Relaxed structures: Fm-3m AgBr(110) on Imma SiB3(110)

4 cells of AgBr(110) on 2 of SiB3(110), with [1-10] along [1-11]; the film is strained by +3.0% and −2.6% in the plane and −0.1% along its normal. The learned potential PET-MAD placed the film on the substrate, for up to three pairs of terminations. DFT then relaxed up to 6 Å on each side of the interface, with the rest of the substrate held and the rest of the film rigid, and the same atoms of each slab alone.

The interface (44 Ag, 168 B, 44 Br and 56 Si atoms), relaxed in r2SCAN+rVV10:
312
Lattice="3.0998 7.5344 0 -9.2995 7.5344 0 0 0 60.48" pbc="T T F"
B -6.198 9.463 7.343
B 0.001 9.463 7.343
B -6.984 8.062 7.577
B -5.364 8.089 7.571
B -0.784 8.062 7.577
B 0.835 8.089 7.571
Si 0.012 3.077 7.909
Si -3.088 10.611 7.909
B -1.625 2.044 8.175
B -7.658 9.529 8.207
B -1.458 9.529 8.207
B -4.725 9.579 8.175
B -3.079 2.974 8.716
B -6.159 7.028 8.693
B 0.041 7.028 8.693
B -6.179 10.509 8.716
Si -3.481 4.936 8.788
Si -6.581 12.47 8.788
Si -5.786 5.079 8.879
Si 0.414 5.079 8.879
B -7.592 7.958 9.189
B -4.708 8.004 9.158
B -1.392 7.958 9.189
B 1.492 8.004 9.158
Si -3.047 7.031 9.631
Si -6.146 14.565 9.631
B -2.102 2.023 9.909
B -7.148 9.528 9.937
B -0.948 9.528 9.937
B -5.202 9.558 9.909
B -6.15 8.051 10.22
B 0.049 8.051 10.22
B 0.035 4.181 10.689
B -3.065 11.715 10.689
B -0.953 2.708 10.995
B 0.981 2.669 11.021
B -4.053 10.243 10.995
B -2.119 10.204 11.021
Si -3.092 5.145 11.206
Si -6.192 12.679 11.206
B -1.384 4.279 11.708
B -4.484 11.814 11.708
B -4.777 4.216 11.764
B 1.422 4.216 11.764
Si -5.791 7.19 12.058
Si 0.409 7.19 12.058
B -0.013 1.797 12.231
B -6.178 5.193 12.212
B 0.021 5.193 12.212
B -3.113 9.331 12.231
Si -3.476 7.328 12.338
Si 2.724 7.328 12.338
B -1.419 2.771 12.701
B -7.912 10.252 12.737
B -4.519 10.306 12.701
B -1.712 10.252 12.737
Si -6.215 9.415 13.295
Si -0.016 9.415 13.295
B -5.237 4.289 13.448
B -0.963 4.322 13.426
B 0.963 4.289 13.448
B -4.062 11.857 13.426
B -0.016 2.831 13.774
B -3.116 10.366 13.774
B -3.116 6.473 14.141
B -6.215 14.008 14.141
B -4.062 4.982 14.489
B -2.137 5.015 14.467
B -7.162 12.517 14.489
B -5.237 12.55 14.467
Si -6.215 7.424 14.621
Si -0.016 7.424 14.621
B -4.519 6.533 15.214
B 1.681 6.533 15.214
B -7.912 6.587 15.178
B -1.712 6.587 15.178
Si -0.394 1.958 15.569
Si -3.494 9.492 15.569
B -3.084 4.119 15.709
B -3.116 7.5 15.683
B 3.084 7.5 15.683
B -6.184 11.654 15.709
Si -5.806 9.661 15.822
Si 0.394 9.661 15.822
B -4.488 5.032 16.213
B 1.712 5.032 16.213
B -1.681 5.086 16.177
B -4.781 12.621 16.177
Si 0.016 4.195 16.771
Si -3.084 11.73 16.771
B -4.062 6.604 16.924
B -2.137 6.637 16.902
B 2.137 6.604 16.924
B -5.237 14.171 16.902
B -3.084 5.146 17.25
B -6.184 12.68 17.25
B -6.184 8.788 17.617
B 0.016 8.788 17.617
B -7.162 7.33 17.943
B -0.963 7.33 17.943
B -5.237 7.297 17.965
B 0.963 7.297 17.965
Si 0.016 2.204 18.097
Si -3.084 9.739 18.097
B -4.781 8.848 18.69
B 1.419 8.848 18.69
B -7.587 8.902 18.654
B -1.388 8.902 18.654
Si -2.706 4.273 19.045
Si -5.806 11.807 19.045
B -6.215 6.434 19.185
B -0.016 6.434 19.185
B -6.184 9.815 19.159
B 0.016 9.815 19.159
Si -0.394 4.442 19.298
Si -3.494 11.976 19.298
B -4.812 7.347 19.689
B 1.388 7.347 19.689
B -7.619 7.401 19.653
B -1.419 7.401 19.653
Si -3.116 6.51 20.247
Si -6.215 14.044 20.247
B -5.237 8.919 20.4
B 0.963 8.919 20.4
B -7.162 8.952 20.378
B -0.963 8.952 20.378
B -6.215 7.461 20.726
B -0.016 7.461 20.726
B -0.016 3.568 21.093
B -3.116 11.103 21.093
B -0.963 2.077 21.441
B -8.337 9.645 21.419
B -4.062 9.612 21.441
B -2.137 9.645 21.419
Si -3.116 4.519 21.573
Si -6.215 12.053 21.573
B 1.388 3.682 22.13
B -1.712 11.217 22.13
B -1.419 3.628 22.166
B -4.519 11.163 22.166
Si -6.594 6.588 22.521
Si -0.394 6.588 22.521
B -0.016 4.595 22.635
B -3.116 12.13 22.635
B 0.016 1.214 22.66
B -3.084 8.749 22.66
Si -2.706 6.756 22.774
Si -5.806 14.291 22.774
B -7.881 9.716 23.129
B -1.681 9.716 23.129
B -1.388 2.127 23.165
B -4.488 9.662 23.165
Si -6.184 8.825 23.723
Si 0.016 8.825 23.723
B -0.963 3.699 23.876
B 0.963 3.732 23.854
B -4.062 11.233 23.876
B -2.137 11.267 23.854
B 0.016 2.241 24.202
B -3.084 9.776 24.202
B -3.084 5.883 24.569
B -6.184 13.418 24.569
B -4.062 4.425 24.895
B -2.137 4.392 24.917
B -5.237 11.927 24.917
B -7.162 11.96 24.895
Si -6.184 6.834 25.049
Si 0.016 6.834 25.049
B -4.488 5.997 25.606
B 1.712 5.997 25.606
B -1.686 5.945 25.659
B -4.784 13.472 25.659
Si 0.376 1.37 26.01
Si -2.738 8.918 26.018
B -3.124 3.528 26.127
B -3.091 6.918 26.13
B -6.224 11.055 26.124
B -6.187 14.442 26.127
Si -6.607 9.066 26.295
Si -0.418 9.078 26.28
B -1.723 4.437 26.647
B -4.532 4.491 26.584
B 1.667 4.49 26.574
B -4.822 11.961 26.649
Si -0.017 3.593 27.171
Si -3.113 11.125 27.202
B -4.077 6.034 27.332
B 2.123 6.029 27.322
B -2.163 6 27.377
B -5.258 13.522 27.376
B -3.148 4.509 27.667
B -6.257 12.032 27.656
B -6.238 8.184 28.12
B -0.039 8.198 28.09
B -5.241 6.722 28.394
B -0.964 6.72 28.448
B 0.964 6.73 28.371
B -7.178 6.684 28.451
Si -0.02 1.67 28.618
Si -3.129 9.214 28.684
B -4.803 8.284 29.138
B 1.411 8.282 29.093
B -7.662 8.234 29.19
B -1.446 8.255 29.214
Si -3.47 3.693 29.491
Si -6.572 11.213 29.465
B -6.164 5.79 29.641
B 0.039 5.818 29.605
B -6.231 9.233 29.64
B 0.001 9.23 29.632
Si 0.384 3.814 29.678
Si -2.723 11.327 29.723
B -4.728 6.765 30.085
B 1.496 6.761 30.076
B -7.604 6.679 30.192
B -1.389 6.713 30.186
Si -3.064 5.719 30.574
Si -6.165 13.211 30.563
B -7.089 8.236 30.833
B 0.881 8.22 30.751
B -5.34 8.267 30.84
B -0.814 8.234 30.874
B -6.129 6.832 31.082
B 0.1 6.773 31.151
Ag -1.208 2.811 31.399
Ag -4.145 10.152 31.478
Br -8.115 8.961 32.46
Br -1.611 9.141 32.529
Ag 0.238 5.376 32.78
Br -6.109 12.554 32.846
Br -3.124 5.307 32.927
Ag -5.201 7.644 33.012
Ag -2.652 2.789 34.126
Ag -1.364 7.046 34.343
Ag -8.416 7 34.688
Br -4.282 9.536 34.728
Br -0.122 3.814 34.849
Br 1.329 7.778 34.783
Br -5.96 5.896 34.86
Ag -6.825 10.351 34.851
Br -0.787 10.55 36.653
Ag 0.447 5.825 36.778
Br -2.276 6.739 36.814
Ag -4.977 7.645 36.815
Ag -3.459 11.407 36.775
Br -6.166 12.383 36.787
Ag -1.225 2.038 36.899
Br -7.772 8.627 36.88
Br -0.373 3.894 38.805
Ag -3.085 4.836 38.805
Br -5.797 5.777 38.805
Br 1.177 7.661 38.805
Ag -1.535 8.603 38.805
Br -4.247 9.545 38.805
Ag -6.96 10.486 38.805
Ag -5.41 14.254 38.805
Ag -1.147 2.01 40.831
Ag 0.403 5.777 40.831
Br -2.31 6.719 40.831
Ag -5.022 7.661 40.831
Br -7.735 8.603 40.831
Br -0.76 10.486 40.831
Ag -3.472 11.428 40.831
Br -6.185 12.37 40.831
Br -0.373 3.894 42.858
Ag -3.085 4.836 42.858
Br -5.797 5.777 42.858
Br 1.177 7.661 42.858
Ag -1.535 8.603 42.858
Br -4.247 9.545 42.858
Ag -6.96 10.486 42.858
Ag -5.41 14.254 42.858
Ag -1.147 2.01 44.884
Ag 0.403 5.777 44.884
Br -2.31 6.719 44.884
Ag -5.022 7.661 44.884
Br -7.735 8.603 44.884
Br -0.76 10.486 44.884
Ag -3.472 11.428 44.884
Br -6.185 12.37 44.884
Br -0.373 3.894 46.911
Ag -3.085 4.836 46.911
Br -5.797 5.777 46.911
Br 1.177 7.661 46.911
Ag -1.535 8.603 46.911
Br -4.247 9.545 46.911
Ag -6.96 10.486 46.911
Ag -5.41 14.254 46.911
Ag -1.156 2.013 48.877
Ag 0.394 5.78 48.877
Ag -5.03 7.663 48.877
Ag -3.481 11.431 48.877
Br -2.313 6.72 48.98
Br -7.738 8.604 48.98
Br -0.763 10.487 48.98
Br -6.188 12.371 48.98
Br -0.376 3.893 50.892
Br -5.801 5.777 50.892
Br 1.174 7.66 50.892
Br -4.251 9.544 50.892
Ag -3.087 4.843 51.186
Ag -1.537 8.611 51.186
Ag -6.962 10.494 51.186
Ag -5.412 14.262 51.186
Ag -1.127 1.997 52.73
Ag 0.423 5.764 52.73
Ag -5.001 7.647 52.73
Ag -3.451 11.415 52.73
Br -2.293 6.722 53.126
Br -7.718 8.606 53.126
Br -0.743 10.489 53.126
Br -6.168 12.373 53.126

The strained slab of Fm-3m AgBr(110) alone (44 Ag and 44 Br atoms), relaxed in r2SCAN+rVV10:
88
Lattice="3.0998 7.5344 0 -9.2995 7.5344 0 0 0 34.56" pbc="T T F"
Br -7.181 8.776 6.674
Br -5.345 12.446 7.07
Ag -5.046 7.442 7.306
Br -2.691 6.527 7.369
Br -0.757 10.256 7.544
Ag -3.054 11.369 7.602
Ag 0.031 1.447 8.282
Ag -6.97 11.598 8.928
Ag -1.526 8.249 9.187
Ag -6.636 8.747 9.334
Br -0.262 3.895 9.395
Ag -3.085 4.668 9.361
Br 1.311 7.487 9.449
Ag -5.394 13.987 9.413
Br -4.123 9.599 9.675
Br -5.803 5.872 9.767
Ag -1.176 1.996 11.474
Br -2.131 6.7 11.489
Ag 0.471 5.713 11.618
Br -0.645 10.509 11.575
Br -6.158 12.305 11.613
Ag -4.818 7.627 11.681
Br -7.837 8.618 11.684
Ag -3.374 11.386 11.658
Br -0.332 3.862 13.63
Ag -3.045 4.804 13.63
Br -5.757 5.746 13.63
Br 1.218 7.629 13.63
Ag -1.495 8.571 13.63
Br -4.207 9.513 13.63
Ag -6.919 10.455 13.63
Ag -5.37 14.222 13.63
Ag -1.107 1.979 15.656
Ag 0.443 5.746 15.656
Br -2.27 6.688 15.656
Ag -4.982 7.629 15.656
Br -7.694 8.571 15.656
Br -0.72 10.455 15.656
Ag -3.432 11.397 15.656
Br -6.144 12.338 15.656
Br -0.332 3.862 17.683
Ag -3.045 4.804 17.683
Br -5.757 5.746 17.683
Br 1.218 7.629 17.683
Ag -1.495 8.571 17.683
Br -4.207 9.513 17.683
Ag -6.919 10.455 17.683
Ag -5.37 14.222 17.683
Ag -1.107 1.979 19.709
Ag 0.443 5.746 19.709
Br -2.27 6.688 19.709
Ag -4.982 7.629 19.709
Br -7.694 8.571 19.709
Br -0.72 10.455 19.709
Ag -3.432 11.397 19.709
Br -6.144 12.338 19.709
Br -0.332 3.862 21.736
Ag -3.045 4.804 21.736
Br -5.757 5.746 21.736
Br 1.218 7.629 21.736
Ag -1.495 8.571 21.736
Br -4.207 9.513 21.736
Ag -6.919 10.455 21.736
Ag -5.37 14.222 21.736
Ag -1.115 1.981 23.701
Ag 0.434 5.748 23.701
Ag -4.99 7.632 23.701
Ag -3.44 11.399 23.701
Br -2.273 6.688 23.805
Br -7.698 8.572 23.805
Br -0.723 10.456 23.805
Br -6.148 12.339 23.805
Br -0.336 3.861 25.717
Br -5.761 5.745 25.717
Br 1.214 7.629 25.717
Br -4.211 9.512 25.717
Ag -3.047 4.812 26.011
Ag -1.497 8.579 26.011
Ag -6.922 10.463 26.011
Ag -5.372 14.23 26.011
Ag -1.086 1.965 27.555
Ag 0.464 5.732 27.555
Ag -4.961 7.616 27.555
Ag -3.411 11.383 27.555
Br -2.253 6.69 27.951
Br -7.677 8.574 27.951
Br -0.703 10.458 27.951
Br -6.128 12.341 27.951
